Relaxed point defects in Hf8C3N2 (C2/m)

Each is one defect in a periodic cell, named by the atoms that it adds and removes. Nearby atoms may have rearranged, and its site needn't be the most stable one. Unless it was free, the lattice is the bulk crystal's, which may come from another functional.

One interstitial He atom (C3HeHf8N2), relaxed in r2SCAN with the lattice free:
14
Lattice="5.6323 -3.2557 -0.0139 -11.2645 -0.0001 0.0278 -9.3215 0 -5.3506" pbc="T T T"
C -9.342 -0.004 -5.337
He -13.136 -0.004 -4.946
Hf -14.099 -1.741 -3.879
Hf -8.467 -1.523 -3.893
Hf -16.893 -0.004 -3.876
Hf -11.142 -0.004 -3.922
C -10.301 -1.622 -2.652
C -4.669 -1.642 -2.666
N -13.099 -0.004 -2.687
N -7.494 -0.004 -2.633
Hf -3.703 -0.004 -1.51
Hf -6.526 -1.673 -1.368
Hf -0.893 -1.591 -1.382
Hf -9.398 -0.004 -1.309
